Relaxed surfaces of ZnMo2O4 (C2/c)

Miller indices refer to the conventional cell with roughly a = 23.3 Å, b = 5.4 Å, c = 5.6 Å, beta = 106.6°. A slab's termination, or an adsorbate's site, needn't be the most stable one. Unless it was free, the lattice is the bulk crystal's, which may come from another functional.

A (100) slab (8 Mo, 16 O and 4 Zn atoms), relaxed in r2SCAN+U:
28
Lattice="5.4263 0 0 0 5.6229 0 0 0 23.7861" pbc="T T F"
O 4.678 2.41 7.303
O 0.748 5.222 7.303
Zn 4.514 0.534 7.485
Zn 0.912 3.345 7.485
O 2.095 2.28 8.66
O 3.332 5.091 8.66
Mo 1.431 0.262 9.156
Mo 3.995 3.074 9.156
O 5.134 1.423 9.92
O 0.292 4.234 9.92
Mo 1.352 2.609 10.699
Mo 4.074 5.42 10.699
O 2.221 0.715 11.154
O 3.205 3.527 11.154
O 0.492 2.608 12.63
O 4.935 5.419 12.63
Mo 1.361 0.714 13.085
Mo 4.065 3.526 13.085
O 3.006 1.9 13.864
O 2.421 4.711 13.864
Mo 4.145 0.249 14.629
Mo 1.282 3.061 14.629
O 0.618 1.043 15.124
O 4.808 3.855 15.124
Zn 3.625 2.789 16.3
Zn 1.801 5.601 16.3
O 3.461 0.913 16.481
O 1.965 3.724 16.481

A (11-1) slab (24 Mo, 48 O and 12 Zn atoms), relaxed in r2SCAN+U:
84
Lattice="7.8142 0 0 -3.5384 11.1585 0 0 0 25.7868" pbc="T T F"
O 3.062 0.718 7.56
O 4.917 3.406 7.736
O -0.096 4.703 7.77
O 1.366 7.44 7.992
O 4.157 8.663 8.012
O 6.315 0.84 8.145
Mo 6.843 2.788 8.14
Mo 3.016 2.593 8.207
Mo -0.532 6.601 8.301
Mo 3.246 6.741 8.335
Zn 3.258 10.238 8.281
Zn -0.716 10.34 8.323
O 2.725 4.748 8.864
O 5.266 6.24 8.928
O 1.041 2.284 8.988
O -0.799 8.705 9.078
Mo 0.798 4.33 9.639
Mo 4.686 4.331 9.601
Mo 5.101 8.208 9.844
Zn 5.344 0.908 9.89
Mo 1.12 8.246 9.949
O 3.968 2.303 10.031
O 2.032 10.102 9.955
O 6.623 3.616 10.063
O 0.173 6.311 10.208
O 3.091 7.471 10.265
Zn 0.933 0.964 10.403
O -2.627 10.134 10.664
O 6.909 0.995 11.234
Zn 3.321 10.204 11.528
O 1.214 3.642 11.606
O 4.072 4.859 11.622
O 2.272 1.028 11.939
Mo 3.184 2.896 11.923
O -2.34 7.558 11.862
O 0.344 8.845 11.87
Mo -0.813 2.894 12.045
Zn -1.041 10.217 11.959
Mo -0.431 6.824 12.208
Mo 3.494 6.789 12.215
O 5.09 2.432 12.866
O -1.025 4.908 12.872
O 1.533 6.374 12.916
O 3.232 8.851 12.921
Mo 0.939 4.458 13.579
Mo 4.828 4.493 13.572
Mo 1.321 8.389 13.742
Zn 1.549 1.066 13.828
O -1.764 10.255 13.848
O 0.164 2.437 13.917
O 2.848 3.724 13.925
Mo 5.138 8.387 13.864
O 4.25 6.424 14.165
O -0.706 7.641 14.181
Zn 5.001 1.079 14.259
O 1.414 10.288 14.553
O 3.135 1.149 15.123
Zn -0.425 10.319 15.385
O 5.231 3.811 15.522
O 0.335 4.972 15.579
O 1.699 7.667 15.724
O 6.29 1.181 15.832
Mo -0.612 3.036 15.838
O 4.354 8.979 15.756
Mo 3.221 3.075 15.943
Zn 2.979 10.375 15.897
Mo -0.291 6.953 16.148
Mo 3.636 6.952 16.186
O 1.306 2.578 16.709
O -0.533 8.999 16.799
O 3.056 5.042 16.859
O 5.597 6.535 16.923
Zn 1.223 0.943 17.464
Zn 5.064 1.045 17.506
Mo 5.076 4.542 17.452
Mo 1.04 4.681 17.486
Mo 1.479 8.495 17.647
Mo -2.508 8.69 17.58
O 2.007 10.442 17.642
O 4.165 2.619 17.775
O -0.858 3.842 17.795
O 0.604 6.579 18.017
O 3.405 7.877 18.051
O -2.554 10.565 18.227

A (30-1) slab (32 Mo, 64 O and 16 Zn atoms), relaxed in r2SCAN+U:
112
Lattice="5.4263 0 0 0 24.5358 0 0 0 25.0587" pbc="T T F"
Mo 3.882 7.313 7.743
Mo 4.257 19.581 7.743
O 2 7.041 8.226
O 0.713 19.309 8.226
O 5.081 8.681 8.307
Mo 1.312 11.644 8.325
O 3.059 20.949 8.307
Mo 1.401 23.912 8.325
O 2.226 9.909 8.406
O 0.487 22.177 8.406
O 4.83 11.69 8.645
O 3.31 23.958 8.645
Zn 1.143 5.532 8.829
Zn 1.57 17.8 8.829
O 0.416 0.899 8.904
O 4.5 5.869 8.886
O 2.298 13.167 8.904
O 3.64 18.137 8.886
O 0.735 3.831 9.186
O 1.978 16.099 9.186
O 3.269 2.426 9.336
O 4.871 14.694 9.336
Mo 4.013 10 9.55
Mo 4.126 22.268 9.55
Zn 4.28 3.961 9.627
Zn 3.86 16.229 9.627
Mo 1.334 8.438 9.686
Mo 1.38 20.706 9.686
Mo 4.118 0.712 10.179
Mo 1.433 2.238 10.202
Mo 4.022 12.98 10.179
Mo 1.281 14.506 10.202
O 3.227 8.291 10.672
O 4.912 20.559 10.672
Zn 4.263 6.666 10.825
Zn 3.876 18.934 10.825
O 0.245 9.805 10.912
O 2.468 22.073 10.912
O 3.134 11.199 11.043
O 5.005 23.467 11.043
O 0.811 6.941 11.133
O 1.902 19.209 11.133
O 2.282 0.585 11.328
O 0.431 12.853 11.328
O 5.072 2.008 11.53
O 4.48 4.873 11.524
O 3.068 14.276 11.53
O 3.659 17.141 11.524
O 2.05 3.506 11.842
O 0.663 15.774 11.842
Zn 0.987 5.104 12.038
Zn 1.726 17.372 12.038
Mo 1.307 11.139 12.145
Mo 1.407 23.407 12.145
Mo 3.925 9.586 12.274
Mo 4.214 21.854 12.274
Mo 3.925 3.295 12.759
Mo 4.214 15.563 12.759
Mo 1.307 1.742 12.888
Mo 1.406 14.01 12.888
Zn 0.987 7.777 12.995
Zn 1.726 20.045 12.995
O 2.05 9.375 13.191
O 0.663 21.643 13.191
O 4.48 8.008 13.509
O 5.071 10.873 13.503
O 3.659 20.276 13.509
O 3.068 23.141 13.503
O 0.431 0.028 13.705
O 2.282 12.296 13.705
O 0.811 5.94 13.901
O 1.902 18.208 13.901
O 3.134 1.682 13.99
O 5.005 13.95 13.99
O 0.245 3.076 14.121
O 2.468 15.344 14.121
Zn 4.263 6.216 14.208
Zn 3.876 18.484 14.208
O 3.227 4.59 14.361
O 4.912 16.858 14.361
Mo 1.433 10.643 14.831
Mo 1.281 22.911 14.831
Mo 4.118 12.169 14.854
Mo 4.022 24.437 14.854
Mo 1.334 4.444 15.347
Mo 1.38 16.712 15.347
Zn 4.28 8.92 15.407
Zn 3.86 21.188 15.407
Mo 4.014 2.882 15.484
Mo 4.126 15.15 15.484
O 3.269 10.455 15.698
O 4.871 22.723 15.698
O 0.735 9.05 15.848
O 1.978 21.318 15.848
O 4.5 7.012 16.148
O 0.415 11.982 16.129
O 3.639 19.28 16.148
O 2.298 24.25 16.129
Zn 1.143 7.349 16.204
Zn 1.57 19.617 16.204
O 4.83 1.191 16.388
O 3.309 13.459 16.388
O 2.226 2.973 16.627
O 0.487 15.241 16.627
Mo 1.312 1.238 16.708
O 5.081 4.201 16.726
Mo 1.401 13.506 16.708
O 3.058 16.469 16.726
O 2 5.84 16.807
O 0.713 18.108 16.807
Mo 3.882 5.568 17.291
Mo 4.257 17.836 17.291

A (010) slab (32 Mo, 64 O and 16 Zn atoms), relaxed in r2SCAN+U:
112
Lattice="5.6229 0 0 1.0249 22.3056 0 0 0 24.8692" pbc="T T F"
O 4.307 3.679 7.45
O 5.153 18.628 7.446
O 2.574 6.318 7.636
O 1.26 15.987 7.638
O 1.061 8.737 7.697
O 2.774 13.567 7.698
O 5.165 0.953 7.963
O 4.3 21.356 7.973
Zn 3.222 0.907 8.287
Zn 6.244 21.403 8.288
Mo 0.133 2.847 8.443
Mo 2.73 4.394 8.375
Mo 0.698 6.761 8.415
Mo 2.988 8.26 8.366
Mo 0.847 14.044 8.367
Mo 3.136 15.544 8.416
Mo 1.104 17.912 8.377
Mo 3.705 19.46 8.445
Zn 5.825 10.175 8.572
Zn 3.634 12.129 8.573
O 3.771 10.147 8.734
O 5.687 12.157 8.734
O 2.261 2.331 9.087
O 1.579 19.976 9.086
O 0.712 4.826 9.24
O 3.123 17.481 9.238
O 4.674 7.541 9.489
O 4.783 14.764 9.489
O 1.838 7.515 9.974
O 1.996 14.789 9.975
O 3.444 4.842 10.273
O 6.013 17.463 10.273
O 5.136 2.381 10.381
O 4.325 19.924 10.383
O 0.951 10.166 10.511
O 2.883 12.138 10.511
Zn 2.99 10.196 10.669
Zn 0.844 12.108 10.669
Mo 3.048 2.851 10.998
Mo 6.413 19.455 10.998
Mo 5.414 4.398 11.085
Mo 3.478 6.782 11.085
Mo 5.839 8.343 11.146
Mo 3.618 13.961 11.147
Mo 5.979 15.523 11.086
Mo 4.044 17.907 11.085
Zn 0.369 0.975 11.406
Zn 3.471 21.332 11.405
O 2.383 0.992 11.601
O 1.456 21.315 11.601
O 3.837 8.835 11.792
O 5.62 13.469 11.792
O 5.367 6.354 11.927
O 4.09 15.951 11.926
O 1.413 3.616 12.139
O 2.424 18.691 12.14
O 4.224 3.616 12.73
O 5.236 18.691 12.729
O 2.555 6.354 12.942
O 1.278 15.951 12.943
O 1.025 8.835 13.077
O 2.809 13.469 13.077
O 5.194 0.992 13.268
O 4.267 21.315 13.269
Zn 3.18 0.975 13.463
Zn 6.283 21.332 13.464
Mo 3.028 8.343 13.723
Mo 0.806 13.961 13.723
Mo 2.603 4.398 13.784
Mo 0.667 6.782 13.784
Mo 3.167 15.523 13.784
Mo 1.233 17.907 13.784
Mo 0.237 2.851 13.871
Mo 3.601 19.455 13.871
Zn 5.802 10.196 14.201
Zn 3.655 12.108 14.2
O 3.762 10.166 14.359
O 5.694 12.138 14.358
O 2.325 2.381 14.488
O 1.513 19.924 14.486
O 0.633 4.842 14.597
O 3.202 17.463 14.596
O 4.65 7.515 14.895
O 4.807 14.789 14.894
O 1.863 7.541 15.381
O 1.972 14.764 15.38
O 3.523 4.826 15.63
O 5.934 17.481 15.631
O 5.073 2.331 15.782
O 4.39 19.976 15.783
O 0.959 10.147 16.136
O 2.876 12.157 16.135
Zn 3.013 10.175 16.297
Zn 0.822 12.129 16.296
Mo 2.945 2.847 16.426
Mo 0.894 19.46 16.425
Mo 5.541 4.394 16.494
Mo 3.51 6.761 16.455
Mo 5.799 8.26 16.503
Mo 3.658 14.044 16.502
Mo 5.947 15.544 16.454
Mo 3.915 17.912 16.492
Zn 0.41 0.907 16.582
Zn 3.432 21.403 16.581
O 2.354 0.953 16.906
O 1.488 21.356 16.896
O 5.385 6.318 17.233
O 3.873 8.737 17.172
O 5.585 13.567 17.171
O 4.072 15.987 17.231
O 1.496 3.679 17.419
O 2.341 18.628 17.423

A (111) slab (24 Mo, 48 O and 12 Zn atoms), relaxed in r2SCAN+U:
84
Lattice="7.8142 0 0 0.5077 11.9389 0 0 0 25.1606" pbc="T T F"
O 1.403 6.087 7.321
O 7.76 0.612 7.39
Mo 3.215 5.414 7.788
Mo 7.32 5.394 7.91
Zn 1.592 11.181 7.852
O 7.883 3.395 8.045
O 6.943 7.493 7.985
O 2.935 0 8.074
O 5.09 2.181 8.438
O 1.914 9.451 8.362
Zn 5.123 11.258 8.469
O 5.311 5.255 8.614
Mo 6.989 1.649 8.724
Mo 1.084 7.574 8.826
Mo 5.217 7.389 8.925
Mo 3.042 1.752 9.021
O 2.839 3.893 9.178
O 5.14 9.485 9.204
O 6.609 11.83 9.549
O 3.072 7.247 9.58
Zn 3.22 9.371 9.747
O 0.255 5.752 9.796
O 1.051 1.512 9.914
Mo 0.842 3.693 9.948
Mo 4.811 3.703 9.93
Zn 6.83 9.989 10.281
O 6.708 3.077 10.525
O 8.167 8.643 10.576
O 3.971 1.921 10.909
O 5.43 7.395 10.974
Zn 5.393 0.598 11.325
Mo 7.393 6.852 11.524
O 4.096 4.836 11.615
Mo 3.46 6.863 11.591
Zn 0.964 0.72 11.713
O 3.218 9.041 11.684
O 1.249 3.676 12.031
O 6.043 10.66 12.018
O 1.507 6.677 12.389
O 6.947 1.035 12.49
Mo 3.21 3.056 12.535
Mo 1.3 8.834 12.539
Mo 7.036 3.098 12.632
Mo 5.129 8.878 12.632
O 1.385 10.902 12.665
O 6.82 5.254 12.78
O 2.3 1.27 13.135
O 7.09 8.252 13.131
Zn 7.374 11.215 13.444
O 5.119 2.912 13.516
Mo 0.938 5.078 13.641
Mo 4.866 5.09 13.58
O 4.257 7.102 13.57
Zn 2.944 11.324 13.828
O 2.9 4.527 14.181
O 4.377 10.023 14.244
O 0.169 3.274 14.578
O 1.65 8.858 14.636
Zn 1.495 1.921 14.871
Mo 3.556 8.253 15.243
Mo 7.5 8.258 15.22
O 7.298 10.448 15.248
O 8.05 6.179 15.34
Zn 5.077 2.525 15.43
O 1.727 0.099 15.605
O 5.212 4.766 15.643
O 3.176 2.426 15.971
O 5.536 8.165 16.012
Mo 5.294 10.253 16.134
Mo 3.049 4.512 16.242
Mo 7.234 4.344 16.33
Mo 1.349 10.293 16.442
O 2.961 6.662 16.483
Zn 3.183 0.658 16.737
O 3.251 9.779 16.727
O 6.398 2.474 16.78
O 0.455 8.553 17.126
O 4.871 0.014 17.186
O 1.335 4.421 17.181
Mo 5.015 6.293 17.16
Mo 0.95 6.54 17.231
Zn 6.725 0.754 17.343
O 6.894 5.822 17.79
O 0.592 11.343 17.778

A (10-1) slab (32 Mo, 64 O and 16 Zn atoms), relaxed in r2SCAN+U:
112
Lattice="5.4263 0 0 0 22.3291 0 0 0 25.4973" pbc="T T F"
O 5.128 3.387 7.567
O 3.012 14.552 7.567
O 2.327 4.769 8.014
O 0.656 8.708 7.985
O 0.386 15.933 8.014
O 2.057 19.872 7.985
Mo 1.554 6.77 8.077
Mo 1.159 17.935 8.077
O 3.577 10.14 8.349
O 4.563 21.304 8.349
Mo 1.427 2.877 8.552
Mo 1.286 14.042 8.552
Mo 4.245 8.267 8.686
Mo 3.895 19.431 8.686
Zn 4.334 0.754 8.761
Mo 4.039 4.266 8.792
Zn 1.658 10.083 8.825
Zn 3.805 11.918 8.761
Mo 4.101 15.43 8.792
Zn 1.055 21.248 8.825
O 4.858 6.163 8.924
O 3.282 17.327 8.924
O 0.864 0.933 9.123
O 1.849 12.098 9.123
O 3.314 2.233 9.289
O 4.825 13.398 9.289
O 2.445 7.425 9.781
O 0.268 18.59 9.781
O 0.253 3.514 10.112
O 2.46 14.678 10.112
O 4.733 8.568 10.701
O 3.407 19.732 10.701
O 3.258 4.58 10.774
O 4.882 15.744 10.774
Mo 4.047 6.528 10.876
O 1.791 9.947 10.918
Mo 4.092 17.692 10.876
O 0.922 21.112 10.918
Zn 1.123 0.724 11.114
Zn 1.59 11.888 11.114
Mo 4.042 2.64 11.282
Mo 4.098 13.804 11.282
Mo 1.241 8.03 11.432
Mo 1.472 19.194 11.432
Zn 3.665 9.922 11.637
Zn 4.475 21.087 11.637
O 4.639 0.733 11.844
Mo 1.386 4.125 11.76
O 0.475 6.021 11.819
O 3.501 11.897 11.844
Mo 1.327 15.289 11.76
O 2.238 17.186 11.819
O 2.144 2.094 12.048
O 0.569 13.258 12.048
O 2.945 7.197 12.555
O 5.195 18.362 12.555
O 5.195 3.321 12.943
O 2.945 14.486 12.943
O 0.569 8.425 13.449
O 2.144 19.589 13.449
O 2.238 4.498 13.679
Mo 1.327 6.394 13.738
O 3.501 9.786 13.654
O 0.475 15.662 13.679
Mo 1.386 17.558 13.738
O 4.639 20.951 13.654
Zn 4.475 0.597 13.861
Zn 3.665 11.761 13.861
Mo 1.472 2.489 14.066
Mo 1.241 13.653 14.066
Mo 4.098 7.879 14.216
Mo 4.042 19.044 14.216
Zn 1.59 9.795 14.383
Zn 1.123 20.959 14.383
O 0.922 0.572 14.58
Mo 4.092 3.991 14.621
O 1.791 11.736 14.58
Mo 4.047 15.156 14.621
O 4.882 5.939 14.724
O 3.258 17.104 14.724
O 3.407 1.951 14.796
O 4.733 13.116 14.796
O 2.46 7.005 15.386
O 0.253 18.17 15.386
O 0.268 3.093 15.717
O 2.445 14.258 15.717
O 4.825 8.286 16.208
O 3.315 19.45 16.208
O 1.849 9.586 16.374
O 0.864 20.75 16.374
O 3.282 4.356 16.574
O 4.858 15.521 16.574
Zn 1.055 0.436 16.673
Mo 4.101 6.253 16.706
Zn 3.805 9.765 16.736
Zn 1.658 11.6 16.673
Mo 4.039 17.418 16.706
Zn 4.334 20.93 16.736
Mo 3.895 2.252 16.811
Mo 4.245 13.417 16.811
Mo 1.286 7.641 16.945
Mo 1.427 18.806 16.945
O 4.563 0.379 17.148
O 3.577 11.543 17.148
Mo 1.159 3.749 17.42
Mo 1.554 14.913 17.42
O 2.057 1.811 17.512
O 0.386 5.75 17.484
O 0.656 12.976 17.512
O 2.327 16.914 17.484
O 3.012 7.132 17.931
O 5.128 18.296 17.931

A (110) slab (16 Mo, 32 O and 8 Zn atoms), relaxed in r2SCAN+U with the first 23 atoms held:
56
Lattice="5.6229 0 0 -2.299 11.4781 0 0 0 25.5612" pbc="T T F"
O 2.618 6.016 10.747
Mo 0.238 2.436 10.835
Mo 2.604 3.935 11.116
O 2.246 1.785 11.358
O 1.078 8.411 11.453
Mo 0.72 6.261 11.695
Mo 3.086 7.76 11.977
O 0.706 4.179 12.064
O 5.058 1.492 12.563
Zn 0.174 9.494 12.808
O -0.901 6.758 12.916
O 3.518 3.943 13.035
O -1.845 9.422 12.999
Mo 3.049 1.83 13.326
Zn -1.961 11.385 13.268
O 1.911 6.625 13.463
O 0.058 11.362 13.47
Mo -0.207 3.29 13.765
Mo 3.531 5.622 14.319
O 1.413 2.288 14.621
O 0.966 9.029 14.613
Mo 0.275 7.083 14.758
Zn 2.986 9.005 14.816
O 4.982 2.835 7.329
O 3.495 5.161 7.817
Zn 0.24 1.332 8.049
Mo 3.063 3.112 8.14
Zn -0.568 10.753 8.059
O 2.242 1.204 8.161
O 1.946 7.997 8.33
Mo -0.251 4.565 8.493
Zn 2.904 9.835 8.782
Mo 3.437 6.831 9.045
O 0.967 10.31 9.226
O 1.393 3.589 9.385
Mo 0.36 8.33 9.506
O 5.16 0.829 9.789
O -0.193 6.234 9.778
O 4.236 3.508 9.855
Zn 3.235 0.659 9.996
O -1.715 8.594 10.228
O -0.133 4.969 15.02
O 4.25 2.164 15.128
O 2.885 10.969 15.183
Zn 0.807 10.869 15.334
O 3.832 7.367 15.584
Mo 0.315 1.197 16.036
O 2.593 4.729 15.962
Mo 2.605 2.681 16.287
O 2.243 0.583 16.528
O 1.193 6.855 16.575
Mo 0.539 4.969 16.963
O 0.731 3.009 17.152
Mo 2.991 6.558 17.417
O -0.984 5.407 17.844
O 2.967 7.494 18.809

A (42-1) slab (40 Mo, 80 O and 20 Zn atoms), relaxed in r2SCAN+U:
140
Lattice="11.706 0 0 0.9509 12.4503 0 0 0 26.168" pbc="T T F"
O 1.805 9.797 7.828
Mo 5.566 12.062 7.866
O 0.696 0.828 8.039
Zn 1.541 2.446 7.984
Mo 9.522 7.766 8.016
O 8.074 9.375 8.044
O 3.545 1.261 8.121
O 6.527 2.62 8.289
O 2.716 6.967 8.332
O 5.245 8.195 8.333
Mo 3.269 8.839 8.289
Zn 10.662 0.732 8.427
O 2.517 3.888 8.397
O 10.931 6.31 8.36
Mo 4.563 3.182 8.524
O 9.245 3.506 8.543
Mo 7.307 4.519 8.515
O 5.321 5.072 8.571
O 4.187 10.837 8.616
O 8.958 0.422 8.738
O 7.231 12.126 8.708
O 7.998 6.501 8.822
Mo 9.016 10.941 8.808
Zn 0.993 6.475 9.003
O 10.667 9.692 9.053
Zn 10.474 4.706 9.346
Mo 2.25 0.155 9.443
Mo 6.966 8.3 9.47
Zn 0.838 9.934 9.52
Mo 4.459 6.661 9.576
Mo 8.125 2.155 9.651
O 0.587 4.833 10.221
O 3.529 8.5 10.339
O 0.653 8.042 10.414
Mo 2.373 3.917 10.495
O 7.346 4.07 10.532
Zn 10.514 8.327 10.547
O 1.577 1.821 10.564
O 4.346 2.987 10.569
O 2.136 11.134 10.586
O 6.272 9.958 10.656
Mo 4.23 10.403 10.791
Mo 6.932 11.985 10.801
O 3.879 0.001 10.862
O 6.086 6.955 10.909
O 8.964 11.207 10.877
O 3.146 5.792 11.021
Mo 8.042 6.062 10.991
O 8.686 8.112 10.973
O 9.642 1.767 11.063
O 6.824 1.359 11.263
O 9.823 5.061 11.335
Zn 11.562 1.65 11.512
Mo 2.179 7.633 11.755
Zn 10.229 12.383 11.771
Mo 3.289 1.729 11.949
Mo 5.98 3.226 11.88
Zn 11.64 5.068 12.075
Mo 7.913 9.721 12.094
Zn 9.336 3.356 12.263
O 12.084 12.361 12.475
O 2.425 3.551 12.68
Mo 2.115 11.294 12.732
O 11.291 3.168 12.79
O 1.384 9.262 12.894
O 4.11 10.386 12.89
O 7.049 11.602 12.907
O 5.253 4.903 12.957
O 1.173 6.228 13.049
Mo 5.827 6.95 13.02
O 7.867 6.15 13.121
Mo 3.213 5.428 13.15
O 3.787 7.476 13.213
O 1.991 0.776 13.263
O 4.93 1.992 13.281
O 7.656 3.116 13.276
Mo 6.924 1.084 13.439
O 9.455 9.211 13.381
O 6.614 8.828 13.49
O 8.661 0.018 13.696
Zn 11.41 9.023 13.908
Mo 1.126 2.657 14.077
Zn 9.106 7.311 14.095
Mo 5.75 10.65 14.221
Mo 3.059 9.153 14.29
Mo 6.86 4.746 14.416
Zn 11.467 12.446 14.4
Zn 9.183 10.728 14.659
O 10.923 7.317 14.835
O 2.215 11.019 14.907
O 5.894 6.586 15.15
O 11.103 10.612 15.107
O 0.354 4.266 15.198
Mo 0.998 6.316 15.179
O 11.781 1.171 15.294
O 2.954 5.424 15.261
O 5.16 12.378 15.308
Mo 2.107 0.393 15.369
Mo 4.809 1.976 15.38
O 2.768 2.421 15.515
O 6.903 1.244 15.585
Zn 10.232 4.051 15.623
O 1.693 8.309 15.638
O 4.694 9.391 15.601
O 7.462 10.557 15.607
Mo 6.666 8.462 15.675
O 5.511 3.878 15.832
O 8.386 4.335 15.757
O 8.452 7.545 15.95
Mo 0.915 10.224 16.519
Mo 4.581 5.717 16.594
Zn 8.201 2.444 16.651
Mo 2.074 4.078 16.701
Mo 6.79 12.224 16.728
Zn 10.272 7.672 16.824
O 10.079 2.686 17.118
Zn 8.046 5.904 17.167
O 1.042 5.877 17.348
Mo 11.73 1.437 17.362
O 11.787 11.957 17.432
O 1.809 0.252 17.463
O 4.852 1.541 17.554
O 3.718 7.307 17.6
O 11.5 8.872 17.627
Mo 4.476 9.196 17.646
Mo 1.732 7.859 17.655
Zn 10.083 11.646 17.744
O 3.794 4.184 17.838
O 6.324 5.411 17.838
O 9.814 6.067 17.81
O 6.523 8.49 17.774
Mo 5.77 3.539 17.881
O 2.512 9.758 17.882
O 5.494 11.117 18.05
O 0.965 3.003 18.127
O 8.343 11.551 18.131
Mo 11.224 4.612 18.155
Zn 7.498 9.933 18.187
Mo 3.474 0.316 18.304
O 7.235 2.581 18.342

A (11-2) slab (40 Mo, 80 O and 20 Zn atoms, net moment 2 μB), relaxed in r2SCAN+U:
140
Lattice="11.9496 0 0 -4.0282 11.54 0 0 0 26.6854" pbc="T T F"
Mo 2.104 0.348 7.319
O 4.256 0.502 7.253
O 0.124 0.767 7.52
Mo 5.872 1.811 7.493
O 4.922 3.723 7.535
O 7.353 0.298 7.628
O 7.63 2.947 7.805
Zn 6.573 11.374 8.108
Mo 6.722 4.667 8.194
O 5.988 6.7 8.2
Mo 3.08 3.772 8.361
O -2.304 8.024 8.369
O 5.505 9.909 8.418
O 0.934 3.856 8.585
Zn -1.595 6.281 8.637
Mo 3.396 10.132 8.657
O 8.543 5.525 8.818
Zn 7.848 7.45 8.846
Zn 0.033 2.2 8.931
O 0.733 7.259 8.903
Mo -0.566 8.977 8.91
O -1.601 10.791 9.098
Mo 8.09 1.49 9.235
O 1.307 10.093 9.2
Mo 4.254 0.405 9.335
O 2.897 2.054 9.26
O 10.166 1.38 9.374
O 5.916 1.715 9.541
O 3.273 5.405 9.607
Mo 4.921 6.725 9.763
Mo 1.075 5.403 9.928
O 3.685 8.309 9.874
O 6.135 4.985 10.15
O -0.961 5.39 10.215
O 4.059 11.131 10.348
O 6.703 7.768 10.434
Zn 9.191 4.581 10.458
Mo 1.63 8.424 10.506
Mo 5.484 9.492 10.484
Zn -2.865 10.935 10.591
O 0.588 1.285 10.747
O 8.314 2.928 10.835
O -0.488 8.542 10.95
Mo 6.169 3.116 11.14
O 7.227 10.409 11.088
Zn 10.67 0.823 11.221
Mo 2.389 2.116 11.302
O 3.812 0.42 11.424
O 1.325 3.927 11.533
Zn -1.22 6.828 11.632
O 1.666 6.707 11.665
O 4.178 3.276 11.786
Mo 3.102 5.114 11.814
Mo 6.901 6.176 11.838
O 4.739 6.462 11.849
O 8.955 5.973 11.92
O 1.958 9.811 12.162
Mo -0.19 10.075 12.425
O -2.263 10.238 12.387
Mo 3.548 11.186 12.379
O 6.461 1.462 12.453
O 4.985 9.586 12.582
O 9.404 0.81 12.728
Zn 7.918 9.392 12.703
O 6.847 4.275 12.836
Mo 8.261 2.578 12.947
Zn -0.008 4.004 12.939
Mo 4.461 1.591 13.107
O -0.604 5.906 13.286
O 7.183 7.673 13.285
O 2.3 1.677 13.409
O 10.081 3.454 13.425
Mo 5.015 7.764 13.567
Mo 1.221 6.782 13.748
O 2.636 5.088 13.847
Zn 9.486 5.351 13.773
O 0.079 8.551 13.957
Zn -2.469 11.503 13.961
O 0.467 11.314 14.097
O 3.021 7.902 14.227
Mo 1.903 9.717 14.308
O 7.713 10.65 14.28
Mo 5.642 10.828 14.252
O 3.495 11.092 14.526
O 4.739 2.879 14.829
O 0.529 3.379 14.786
Mo 2.587 3.176 14.855
Mo 6.372 4.24 14.882
O 5.308 6.096 14.902
O 7.817 2.654 15.031
Zn 10.701 2.532 15.08
O 8.149 5.433 15.184
O 5.658 8.937 15.239
Mo 7.094 7.25 15.387
Mo 3.313 6.249 15.547
Zn -1.186 8.551 15.451
O -1.781 10.485 15.587
O 9.977 0.802 15.744
O 1.167 6.431 15.863
O 8.91 8.053 15.959
Zn 8.318 9.965 16.066
Mo 7.847 0.935 16.185
O 2.792 1.587 16.241
Mo -0.031 11.403 16.195
Zn 0.321 4.759 16.252
O 1.388 9.754 16.341
O 10.45 3.975 16.496
O 3.335 4.389 16.536
O 5.798 1.025 16.809
Mo 8.4 3.937 16.775
Mo 4.601 2.669 16.927
O 6.216 3.899 17.036
O 3.548 7.664 17.139
O -0.691 7.98 17.331
Mo 5.173 9.003 17.309
O 6.529 7.336 17.441
Mo 1.403 7.865 17.471
O 4.113 10.823 17.506
O 7.072 10.047 17.572
Zn -2.347 7.018 17.672
Mo 10.059 0.355 17.779
Zn 1.656 1.901 17.83
O 8.779 2.074 17.798
O 0.961 3.819 17.893
Mo 2.021 10.764 18.039
Zn -0.854 3.063 18.058
O 8.634 5.476 18.139
O -0.154 1.309 18.3
O -0.097 10.973 18.265
O 3.514 2.648 18.48
Mo 2.803 4.682 18.509
Mo 6.521 5.645 18.579
Zn -1.176 9.517 18.563
O 1.881 6.41 18.893
Mo 7.372 8.475 18.982
O 2.134 9.061 19.068
O 4.547 5.657 19.225
Mo 3.64 7.537 19.192
O -2.651 8.585 19.208
O 5.323 8.811 19.373
